Relaxed structures from a DFT study of Ge on Au's site at the top of the slip by 1/6[11-2] on (111) in Au (Fm-3m)

They can include metastable forms and reference structures, such as a clean host or a free molecule. Learned potentials proposed many of the starting structures, and made any amorphous part.

A guest at one site (Au107Ge), relaxed in r2SCAN with the slip held:
108
Lattice="8.7494 -5.0515 0 0 10.1029 0 0.802 0.4631 21.5242" pbc="T T T"
Au 5.834 -1.686 1.133
Au 8.75 -1.686 1.14
Au 1.458 0.842 1.138
Au 4.375 0.842 1.136
Au 7.291 0.841 1.139
Au 2.917 3.368 1.136
Au 5.832 3.367 1.139
Au 8.75 3.369 1.141
Au 1.457 5.896 1.133
Au 4.374 5.893 1.139
Au 7.293 5.893 1.141
Au 2.915 8.42 1.14
Au 8.751 -3.371 3.525
Au 4.379 -0.845 3.513
Au 7.292 -0.843 3.517
Au 2.917 1.684 3.515
Au 5.832 1.683 3.519
Au 8.748 1.685 3.518
Au 1.458 4.215 3.513
Au 4.374 4.209 3.519
Au 7.291 4.21 3.523
Au 2.916 6.736 3.517
Au 5.833 6.733 3.518
Au 1.456 9.265 3.525
Au 7.293 -2.531 5.9
Au 2.92 0.004 5.904
Au 5.834 -0.007 5.901
Au 8.749 0.003 5.899
Au 1.463 2.527 5.904
Au 4.373 2.525 5.902
Au 7.285 2.524 5.902
Au 5.828 5.047 5.902
Au 2.911 5.056 5.901
Au 8.757 5.056 5.932
Au 1.455 7.581 5.9
Au 4.377 7.575 5.899
Au 5.839 -1.682 8.293
Au 8.749 -1.676 8.283
Ge 1.449 0.836 8.294
Au 4.365 0.844 8.297
Au 7.292 0.846 8.292
Au 2.913 3.358 8.297
Au 5.831 3.366 8.297
Au 8.748 3.374 8.304
Au 1.463 5.898 8.293
Au 4.379 5.892 8.292
Au 7.296 5.889 8.304
Au 2.923 8.415 8.283
Au 6.639 -2.905 10.748
Au 2.251 -0.36 10.706
Au 5.176 -0.38 10.748
Au 8.097 -0.387 10.747
Au 0.813 2.129 10.706
Au 2.259 4.673 10.748
Au 0.804 7.201 10.748
Au 3.714 7.206 10.747
Au 6.638 2.138 10.75
Au 3.743 2.161 10.774
Au 5.17 4.68 10.75
Au 8.067 4.658 10.785
Au 5.179 -2.061 13.135
Au 8.097 -2.067 13.134
Au 0.805 0.465 13.131
Au 3.715 0.458 13.134
Au 6.638 0.46 13.139
Au 2.254 2.988 13.134
Au 0.805 5.515 13.135
Au 3.717 5.518 13.139
Au 2.259 8.045 13.134
Au 5.181 2.991 13.152
Au 8.094 2.981 13.153
Au 6.629 5.519 13.153
Au 8.096 -3.746 15.519
Au 3.719 -1.221 15.516
Au 6.633 -1.221 15.52
Au 2.262 1.306 15.515
Au 5.177 1.302 15.521
Au 8.093 1.302 15.523
Au 0.802 3.831 15.516
Au 3.717 3.833 15.521
Au 6.634 3.83 15.528
Au 2.259 6.355 15.52
Au 5.175 6.358 15.523
Au 0.804 8.884 15.519
Au 6.635 -2.906 17.901
Au 2.261 -0.38 17.899
Au 5.177 -0.379 17.901
Au 8.093 -0.379 17.899
Au 0.802 2.148 17.899
Au 3.718 2.146 17.898
Au 6.637 2.146 17.903
Au 2.26 4.673 17.901
Au 5.177 4.675 17.903
Au 8.094 4.673 17.901
Au 0.801 7.199 17.901
Au 3.718 7.198 17.899
Au 5.175 -2.065 20.281
Au 8.095 -2.064 20.282
Au 0.801 0.462 20.28
Au 3.719 0.463 20.28
Au 6.637 0.463 20.282
Au 2.261 2.989 20.28
Au 5.176 2.989 20.28
Au 8.093 2.988 20.285
Au 0.799 5.514 20.281
Au 3.72 5.516 20.282
Au 6.635 5.515 20.285
Au 2.26 8.042 20.282

A guest at one site (Au107Ge), relaxed in r2SCAN with the slip held:
108
Lattice="8.7494 -5.0515 0 0 10.1029 0 0.802 0.4631 21.5242" pbc="T T T"
Au 5.834 -1.684 1.138
Au 8.749 -1.685 1.135
Au 1.454 0.839 1.13
Au 4.375 0.842 1.134
Au 7.296 0.84 1.13
Au 2.917 3.367 1.134
Au 5.832 3.367 1.132
Au 8.75 3.367 1.138
Au 1.459 5.894 1.138
Au 4.375 5.898 1.13
Au 7.291 5.894 1.138
Au 2.915 8.419 1.135
Au 8.748 -3.371 3.519
Au 4.374 -0.839 3.516
Au 7.294 -0.842 3.519
Au 2.92 1.686 3.521
Au 5.831 1.686 3.518
Au 8.75 1.68 3.522
Au 1.46 4.207 3.516
Au 4.375 4.207 3.518
Au 7.289 4.208 3.515
Au 2.918 6.738 3.519
Au 5.83 6.738 3.522
Au 1.455 9.262 3.519
Au 7.291 -2.526 5.901
Au 2.921 0.008 5.904
Au 5.829 0.007 5.903
Au 8.748 0 5.903
Au 1.467 2.525 5.904
Ge 4.381 2.529 5.916
Au 7.282 2.525 5.906
Au 2.92 5.044 5.903
Au 5.828 5.044 5.906
Au 8.749 5.051 5.901
Au 1.458 7.577 5.901
Au 4.374 7.576 5.903
Au 5.831 -1.684 8.292
Au 8.748 -1.678 8.292
Au 1.456 0.841 8.3
Au 4.37 0.843 8.299
Au 7.288 0.844 8.301
Au 2.915 3.363 8.299
Au 5.835 3.369 8.301
Au 8.756 3.37 8.291
Au 1.457 5.892 8.292
Au 4.375 5.89 8.301
Au 7.296 5.898 8.291
Au 2.92 8.415 8.292
Au 6.636 -2.904 10.746
Au 2.26 -0.381 10.75
Au 0.8 2.148 10.75
Au 8.093 4.672 10.745
Au 0.803 7.199 10.746
Au 5.179 -0.382 10.756
Au 8.096 -0.379 10.751
Au 3.715 2.145 10.755
Au 6.634 2.146 10.757
Au 2.259 4.676 10.756
Au 5.175 4.673 10.757
Au 3.72 7.201 10.751
Au 5.178 -2.066 13.141
Au 8.092 -2.063 13.138
Au 0.801 0.463 13.136
Au 3.717 0.463 13.14
Au 6.635 0.463 13.141
Au 2.26 2.988 13.14
Au 5.177 2.989 13.141
Au 8.095 2.99 13.139
Au 0.8 5.517 13.141
Au 3.718 5.515 13.141
Au 6.637 5.516 13.139
Au 2.26 8.039 13.138
Au 8.094 -3.745 15.519
Au 3.718 -1.221 15.519
Au 6.636 -1.223 15.52
Au 2.259 1.305 15.518
Au 5.178 1.304 15.52
Au 8.093 1.306 15.52
Au 0.801 3.83 15.519
Au 3.718 3.832 15.52
Au 6.635 3.831 15.518
Au 2.259 6.359 15.52
Au 5.177 6.356 15.52
Au 0.804 8.882 15.519
Au 6.637 -2.903 17.9
Au 2.26 -0.38 17.901
Au 5.176 -0.377 17.899
Au 8.094 -0.38 17.9
Au 0.801 2.147 17.901
Au 3.716 2.145 17.898
Au 6.636 2.147 17.899
Au 2.261 4.671 17.899
Au 5.177 4.674 17.899
Au 8.092 4.672 17.897
Au 0.804 7.199 17.9
Au 3.718 7.199 17.9
Au 5.177 -2.06 20.277
Au 8.092 -2.063 20.281
Au 0.799 0.461 20.277
Au 3.719 0.463 20.28
Au 6.635 0.463 20.28
Au 2.261 2.989 20.28
Au 5.177 2.989 20.276
Au 8.094 2.989 20.28
Au 0.805 5.513 20.277
Au 3.718 5.514 20.28
Au 6.636 5.515 20.28
Au 2.259 8.039 20.281

A guest at one site (Au107Ge), relaxed in r2SCAN with the slip held:
108
Lattice="8.7494 -5.0515 0 0 10.1029 0 0.802 0.4631 21.5242" pbc="T T T"
Au 5.835 -1.683 1.137
Au 8.751 -1.685 1.135
Au 1.461 0.843 1.136
Au 4.372 0.843 1.138
Au 7.292 0.839 1.138
Au 2.916 3.365 1.138
Au 5.832 3.367 1.134
Au 8.747 3.367 1.137
Au 1.46 5.895 1.137
Au 4.373 5.896 1.138
Au 7.29 5.891 1.137
Au 2.916 8.421 1.135
Au 8.757 -3.368 3.52
Au 4.371 -0.836 3.521
Au 7.291 -0.842 3.521
Ge 2.917 1.684 3.523
Au 5.826 1.684 3.522
Au 8.749 1.684 3.521
Au 1.461 4.204 3.521
Au 4.372 4.203 3.522
Au 7.291 4.21 3.521
Au 2.916 6.735 3.521
Au 5.833 6.735 3.521
Au 1.461 9.268 3.52
Au 7.29 -2.524 5.904
Au 2.917 0.002 5.905
Au 5.832 0.001 5.908
Au 8.747 0 5.905
Au 1.46 2.525 5.905
Au 4.373 2.525 5.907
Au 7.293 2.528 5.906
Au 2.917 5.05 5.908
Au 5.835 5.052 5.906
Au 8.75 5.052 5.909
Au 1.459 7.575 5.904
Au 4.373 7.575 5.905
Au 5.832 -1.685 8.297
Au 8.744 -1.683 8.301
Au 1.459 0.842 8.3
Au 4.374 0.841 8.3
Au 7.292 0.843 8.297
Au 2.916 3.367 8.3
Au 5.839 3.371 8.303
Au 8.751 3.367 8.296
Au 1.457 5.893 8.297
Au 4.376 5.894 8.297
Au 7.291 5.895 8.296
Au 2.915 8.414 8.301
Au 6.635 -2.905 10.75
Au 2.259 -0.379 10.75
Au 0.801 2.146 10.75
Au 8.092 4.672 10.75
Au 0.802 7.198 10.75
Au 5.177 -0.379 10.75
Au 8.093 -0.377 10.751
Au 3.719 2.147 10.75
Au 6.636 2.146 10.751
Au 2.26 4.672 10.75
Au 5.176 4.674 10.751
Au 3.72 7.197 10.751
Au 5.178 -2.064 13.138
Au 8.092 -2.063 13.137
Au 0.801 0.463 13.137
Au 3.719 0.462 13.138
Au 6.635 0.463 13.138
Au 2.26 2.99 13.138
Au 5.176 2.989 13.137
Au 8.095 2.988 13.138
Au 0.801 5.516 13.138
Au 3.719 5.515 13.138
Au 6.635 5.516 13.138
Au 2.259 8.04 13.137
Au 8.092 -3.746 15.519
Au 3.718 -1.22 15.518
Au 6.635 -1.222 15.518
Au 2.259 1.304 15.517
Au 5.178 1.305 15.518
Au 8.095 1.305 15.519
Au 0.803 3.83 15.518
Au 3.719 3.831 15.518
Au 6.634 3.83 15.516
Au 2.259 6.357 15.518
Au 5.178 6.357 15.519
Au 0.802 8.881 15.519
Au 6.634 -2.905 17.898
Au 2.261 -0.379 17.898
Au 5.176 -0.379 17.898
Au 8.095 -0.38 17.896
Au 0.802 2.147 17.898
Au 3.719 2.147 17.896
Au 6.636 2.148 17.898
Au 2.26 4.672 17.898
Au 5.178 4.673 17.898
Au 8.091 4.671 17.895
Au 0.801 7.198 17.898
Au 3.718 7.201 17.896
Au 5.178 -2.063 20.279
Au 8.092 -2.063 20.278
Au 0.798 0.461 20.273
Au 3.719 0.463 20.276
Au 6.638 0.461 20.274
Au 2.26 2.989 20.276
Au 5.176 2.989 20.275
Au 8.094 2.988 20.279
Au 0.802 5.516 20.279
Au 3.719 5.518 20.274
Au 6.635 5.515 20.279
Au 2.259 8.04 20.278

A guest at one site (Au107Ge), relaxed in r2SCAN with the slip held:
108
Lattice="8.7494 -5.0515 0 0 10.1029 0 0.802 0.4631 21.5242" pbc="T T T"
Au 5.833 -1.684 1.14
Au 8.753 -1.69 1.14
Ge 1.459 0.842 1.14
Au 4.368 0.842 1.14
Au 7.291 0.842 1.14
Au 2.913 3.362 1.14
Au 5.833 3.368 1.14
Au 8.753 3.374 1.139
Au 1.458 5.893 1.14
Au 4.375 5.893 1.14
Au 7.298 5.893 1.139
Au 2.913 8.425 1.14
Au 8.752 -3.369 3.523
Au 4.373 -0.841 3.526
Au 7.289 -0.842 3.523
Au 2.915 1.683 3.524
Au 5.834 1.686 3.524
Au 8.751 1.682 3.522
Au 1.458 4.208 3.526
Au 4.377 4.21 3.524
Au 7.292 4.21 3.527
Au 2.915 6.733 3.523
Au 5.832 6.737 3.522
Au 1.458 9.264 3.523
Au 7.288 -2.524 5.911
Au 2.916 0 5.909
Au 5.834 0.001 5.907
Au 8.748 0.001 5.905
Au 1.458 2.526 5.909
Au 4.379 2.528 5.913
Au 7.291 2.525 5.906
Au 2.917 5.052 5.907
Au 5.832 5.052 5.906
Au 8.75 5.052 5.91
Au 1.458 7.573 5.911
Au 4.374 7.576 5.905
Au 5.831 -1.683 8.296
Au 8.749 -1.683 8.295
Au 1.457 0.841 8.297
Au 4.375 0.841 8.295
Au 7.292 0.843 8.296
Au 2.915 3.368 8.295
Au 5.836 3.37 8.299
Au 8.749 3.367 8.295
Au 1.457 5.891 8.296
Au 4.376 5.894 8.296
Au 7.29 5.893 8.295
Au 2.917 8.419 8.295
Au 6.634 -2.905 10.747
Au 2.261 -0.38 10.749
Au 5.177 -0.378 10.748
Au 8.092 -0.378 10.748
Au 0.802 2.148 10.749
Au 3.719 2.147 10.745
Au 6.637 2.146 10.749
Au 2.261 4.672 10.748
Au 5.177 4.675 10.749
Au 8.093 4.672 10.747
Au 0.801 7.197 10.747
Au 3.719 7.197 10.748
Au 5.177 -2.064 13.136
Au 8.094 -2.063 13.136
Au 0.8 0.462 13.135
Au 3.719 0.463 13.136
Au 6.637 0.463 13.137
Au 2.261 2.989 13.136
Au 5.176 2.988 13.135
Au 8.093 2.987 13.137
Au 0.801 5.515 13.136
Au 3.72 5.516 13.137
Au 6.634 5.515 13.137
Au 2.26 8.041 13.136
Au 8.093 -3.746 15.517
Au 3.718 -1.221 15.517
Au 6.637 -1.222 15.515
Au 2.26 1.305 15.515
Au 5.178 1.306 15.517
Au 8.092 1.304 15.516
Au 0.802 3.831 15.517
Au 3.72 3.831 15.517
Au 6.633 3.829 15.514
Au 2.26 6.359 15.515
Au 5.176 6.356 15.516
Au 0.803 8.882 15.517
Au 6.634 -2.905 17.896
Au 2.26 -0.379 17.894
Au 5.18 -0.38 17.892
Au 8.093 -0.378 17.898
Au 0.802 2.147 17.894
Au 3.718 2.146 17.894
Au 6.636 2.146 17.898
Au 2.261 4.676 17.892
Au 5.177 4.674 17.898
Au 8.089 4.67 17.891
Au 0.801 7.198 17.896
Au 3.72 7.198 17.898
Au 5.179 -2.062 20.28
Au 8.094 -2.064 20.278
Au 0.804 0.464 20.279
Au 3.717 0.464 20.28
Au 6.636 0.461 20.281
Au 2.26 2.986 20.28
Au 5.176 2.988 20.277
Au 8.091 2.989 20.28
Au 0.804 5.516 20.28
Au 3.717 5.517 20.281
Au 6.633 5.512 20.28
Au 2.26 8.042 20.278

A guest at one site (Au107Ge), relaxed in r2SCAN with the slip held:
108
Lattice="8.7494 -5.0515 0 0 10.1029 0 0.802 0.4631 21.5242" pbc="T T T"
Au 5.83 -1.684 1.142
Au 8.75 -1.685 1.144
Au 1.456 0.841 1.143
Au 4.376 0.844 1.142
Au 7.293 0.84 1.141
Au 2.919 3.368 1.142
Au 5.834 3.368 1.145
Au 8.749 3.37 1.142
Au 1.457 5.891 1.142
Au 4.374 5.896 1.141
Au 7.293 5.892 1.142
Au 2.915 8.42 1.144
Au 8.749 -3.368 3.527
Au 4.376 -0.842 3.525
Au 7.29 -0.841 3.523
Au 2.92 1.686 3.53
Au 5.833 1.683 3.524
Au 8.749 1.68 3.53
Au 1.459 4.21 3.525
Au 4.374 4.21 3.524
Au 7.292 4.21 3.528
Au 2.916 6.734 3.523
Au 5.83 6.737 3.53
Au 1.458 9.261 3.527
Au 7.291 -2.525 5.905
Au 2.917 0 5.905
Au 5.834 0 5.906
Au 8.749 -0.002 5.907
Au 1.458 2.526 5.905
Au 4.377 2.527 5.908
Au 7.29 2.525 5.905
Au 2.917 5.052 5.906
Au 5.832 5.051 5.905
Au 8.749 5.051 5.907
Au 1.458 7.577 5.905
Au 4.373 7.578 5.907
Au 5.833 -1.683 8.294
Au 8.749 -1.684 8.293
Au 1.46 0.843 8.294
Au 4.377 0.841 8.294
Au 7.29 0.841 8.293
Au 2.917 3.37 8.294
Au 5.834 3.368 8.295
Au 8.749 3.367 8.294
Au 1.459 5.893 8.294
Au 4.373 5.893 8.293
Au 7.29 5.893 8.294
Au 2.916 8.419 8.293
Au 6.636 -2.904 10.747
Au 2.261 -0.379 10.746
Au 5.179 -0.378 10.747
Au 8.092 -0.379 10.746
Au 0.802 2.148 10.746
Au 3.717 2.146 10.745
Au 6.635 2.145 10.746
Au 2.262 4.674 10.747
Au 5.175 4.673 10.746
Au 8.092 4.672 10.746
Au 0.803 7.199 10.747
Au 3.718 7.198 10.746
Au 5.179 -2.064 13.133
Au 8.093 -2.063 13.135
Au 0.802 0.463 13.133
Au 3.719 0.464 13.135
Au 6.635 0.463 13.134
Au 2.261 2.989 13.135
Au 5.174 2.987 13.132
Au 8.093 2.988 13.135
Au 0.802 5.517 13.133
Au 3.718 5.514 13.134
Au 6.635 5.515 13.135
Au 2.26 8.04 13.135
Au 8.093 -3.746 15.513
Au 3.722 -1.222 15.51
Au 6.635 -1.22 15.516
Au 2.26 1.305 15.512
Au 5.178 1.304 15.516
Au 8.092 1.304 15.515
Au 0.802 3.834 15.51
Au 3.718 3.832 15.516
Au 6.631 3.829 15.51
Au 2.261 6.356 15.516
Au 5.176 6.356 15.515
Au 0.802 8.882 15.513
Au 6.636 -2.906 17.896
Au 2.258 -0.378 17.898
Au 5.178 -0.381 17.899
Au 8.095 -0.377 17.898
Au 0.802 2.145 17.898
Au 3.717 2.146 17.895
Au 6.633 2.146 17.898
Au 2.259 4.675 17.899
Au 5.175 4.671 17.898
Au 8.096 4.674 17.897
Au 0.802 7.2 17.896
Au 3.721 7.199 17.898
Au 5.177 -2.063 20.282
Au 8.097 -2.068 20.282
Ge 0.802 0.463 20.282
Au 3.712 0.464 20.283
Au 6.635 0.463 20.282
Au 2.257 2.983 20.283
Au 5.177 2.989 20.282
Au 8.096 2.995 20.281
Au 0.802 5.515 20.282
Au 3.719 5.514 20.282
Au 6.642 5.514 20.281
Au 2.257 8.046 20.282
